Relaxed structures from a DFT study of the gas-phase ligand exchange YCl3 + BH3 → YHCl2 + BH2Cl

They can include metastable forms and fragments. Learned potentials proposed many of the starting structures.

An intermediate (1 B, 3 Cl, 3 H and 1 Y atoms, singlet), relaxed in ωB97X-D3(BJ):
8
pbc="F F F"
Y -0.855 0.795 0.332
Cl -0.371 2.41 2.084
Cl -2.638 1.35 -1.226
Cl -0.412 -1.698 0.835
B 0.927 -0.859 -0.361
H 0.239 -0.438 -1.296
H 1.35 0.084 0.314
H 1.76 -1.644 -0.682
